Relaxed structures: Fm-3m AgCl(110) on F-43m BP(110)

2 cells of AgCl(110) on 3 of BP(110), with [001] along [1-1-2]; the film is strained by +0.8% and +0.8% in the plane and −1.1% along its normal. The learned potential PET-MAD placed the film on the substrate, for up to three pairs of terminations. DFT then relaxed up to 6 Å on each side of the interface, with the rest of the substrate held and the rest of the film rigid, and the same atoms of each slab alone.

The interface (24 Ag, 42 B, 24 Cl and 42 P atoms), relaxed in r2SCAN+rVV10:
132
Lattice="3.201 4.527 0 -6.4021 4.527 0 0 0 57.6" pbc="T T F"
P 0 1.087 6.784
P -3.201 5.614 6.784
P 0 5.614 6.784
B -1.599 2.029 7.255
B -4.801 6.556 7.255
B -1.599 6.556 7.255
B 0 0.004 8.503
P -4.801 3.427 8.525
P -1.6 3.427 8.525
P 1.601 3.427 8.525
B -3.201 4.531 8.503
B 0 4.531 8.503
P 0.001 1.128 10.123
B -1.599 2.262 10.136
P -3.2 5.655 10.123
P 0.001 5.655 10.123
B -4.801 6.789 10.136
B -1.6 6.789 10.136
B 0 0 11.729
P -4.802 3.395 11.729
P -1.601 3.395 11.729
P 1.601 3.395 11.729
B -3.201 4.527 11.729
B 0 4.527 11.729
P 0 1.132 13.33
B -1.6 2.264 13.33
B 1.6 2.263 13.33
P -3.201 5.659 13.33
P 0 5.659 13.33
B -1.601 6.79 13.33
B 0 0 14.93
P -4.802 3.395 14.93
P -1.601 3.395 14.93
P 1.601 3.395 14.93
B -3.201 4.527 14.93
B 0 4.527 14.93
P 0 1.132 16.531
B -1.6 2.264 16.531
B 1.6 2.263 16.531
P -3.201 5.659 16.531
P 0 5.659 16.531
B -1.601 6.79 16.531
B 0 0 18.131
P -4.802 3.395 18.131
P -1.601 3.395 18.131
P 1.601 3.395 18.131
B -3.201 4.527 18.131
B 0 4.527 18.131
P 0 1.132 19.732
B -1.6 2.264 19.732
B 1.6 2.263 19.732
P -3.201 5.659 19.732
P 0 5.659 19.732
B -1.601 6.79 19.732
B 0 0 21.332
P -4.802 3.395 21.332
P -1.601 3.395 21.332
P 1.601 3.395 21.332
B -3.201 4.527 21.332
B 0 4.527 21.332
P 0 1.139 22.929
B -1.602 2.267 22.927
B 1.602 2.267 22.938
P -3.203 5.66 22.943
P 0.002 5.658 22.932
B -1.6 6.79 22.934
P -1.605 3.403 24.521
P 1.605 3.396 24.549
B -3.205 4.525 24.549
B 0 4.526 24.533
P -1.602 7.919 24.54
B -3.196 9.048 24.519
P -0.008 1.186 26.111
B -1.613 2.275 26.104
P -0.002 5.678 26.121
B -1.614 6.774 26.131
P -3.192 5.646 26.173
B -4.781 6.778 26.155
B -3.215 8.869 27.398
B -0.008 4.485 27.635
P -1.562 3.343 27.727
B -3.196 4.447 27.726
P 1.59 3.395 27.793
P -1.628 7.906 27.762
Cl -0.045 5.364 29.324
Cl -3.314 5.269 29.484
Ag -0.877 2.003 29.647
Ag -1.871 7.534 30.214
Ag 1.601 3.063 30.346
Cl 0.049 0.474 31.429
Ag -1.358 4.692 31.562
Cl -3.006 2.658 31.835
Cl 0.369 3.639 33.261
Cl -2.895 6.096 33.346
Ag -4.613 3.939 33.443
Ag -1.376 1.428 33.534
Cl 0.297 0.435 35.334
Cl -2.904 2.698 35.334
Ag 1.898 2.698 35.334
Ag -1.303 4.962 35.334
Ag -1.303 1.566 37.257
Ag -4.504 3.83 37.257
Cl 0.297 3.83 37.257
Cl -2.904 6.093 37.257
Cl 0.297 0.435 39.18
Cl -2.904 2.698 39.18
Ag 1.898 2.698 39.18
Ag -1.303 4.962 39.18
Ag -1.303 1.566 41.104
Ag -4.504 3.83 41.104
Cl 0.297 3.83 41.104
Cl -2.904 6.093 41.104
Cl 0.297 0.435 43.027
Cl -2.904 2.698 43.027
Ag 1.898 2.698 43.027
Ag -1.303 4.962 43.027
Ag -1.303 1.566 44.95
Ag -4.504 3.83 44.95
Cl 0.297 3.83 44.95
Cl -2.904 6.093 44.95
Ag 1.89 2.686 46.828
Ag -1.311 4.95 46.828
Cl 0.299 0.432 46.913
Cl -2.902 2.696 46.913
Cl 0.308 3.846 48.751
Cl -2.893 6.11 48.751
Ag -1.286 1.579 48.978
Ag -4.487 3.842 48.978
Ag 1.932 2.746 50.516
Ag -1.269 5.009 50.516
Cl 0.327 0.467 50.841
Cl -2.874 2.731 50.841

The strained slab of Fm-3m AgCl(110) alone (24 Ag and 24 Cl atoms), relaxed in r2SCAN+rVV10:
48
Lattice="3.201 4.527 0 -6.4021 4.527 0 0 0 34.56" pbc="T T F"
Cl -0.003 3.482 6.622
Cl -2.573 6.63 6.608
Ag -3.999 4.604 7.166
Ag 1.431 5.5 7.184
Ag 1.92 2.79 8.413
Ag -1.29 5.058 8.42
Cl 0.321 0.527 8.72
Cl -2.89 2.793 8.724
Cl 0.348 3.967 10.512
Cl -2.915 6.146 10.507
Ag -1.243 1.723 10.623
Ag -4.53 3.867 10.63
Cl 0.314 0.532 12.488
Cl -2.887 2.796 12.488
Ag 1.915 2.796 12.488
Ag -1.287 5.059 12.488
Ag -1.287 1.664 14.411
Ag -4.488 3.928 14.411
Cl 0.314 3.928 14.411
Cl -2.887 6.191 14.411
Cl 0.314 0.532 16.334
Cl -2.887 2.796 16.334
Ag 1.915 2.796 16.334
Ag -1.287 5.059 16.334
Ag -1.287 1.664 18.258
Ag -4.488 3.928 18.258
Cl 0.314 3.928 18.258
Cl -2.887 6.191 18.258
Cl 0.314 0.532 20.181
Cl -2.887 2.796 20.181
Ag 1.915 2.796 20.181
Ag -1.287 5.059 20.181
Ag -1.287 1.664 22.104
Ag -4.488 3.928 22.104
Cl 0.314 3.928 22.104
Cl -2.887 6.191 22.104
Ag 1.907 2.784 23.983
Ag -1.294 5.047 23.983
Cl 0.316 0.53 24.067
Cl -2.885 2.793 24.067
Cl 0.325 3.944 25.905
Cl -2.876 6.207 25.905
Ag -1.269 1.677 26.132
Ag -4.47 3.94 26.132
Ag 1.949 2.843 27.67
Ag -1.252 5.107 27.67
Cl 0.343 0.565 27.995
Cl -2.858 2.828 27.995
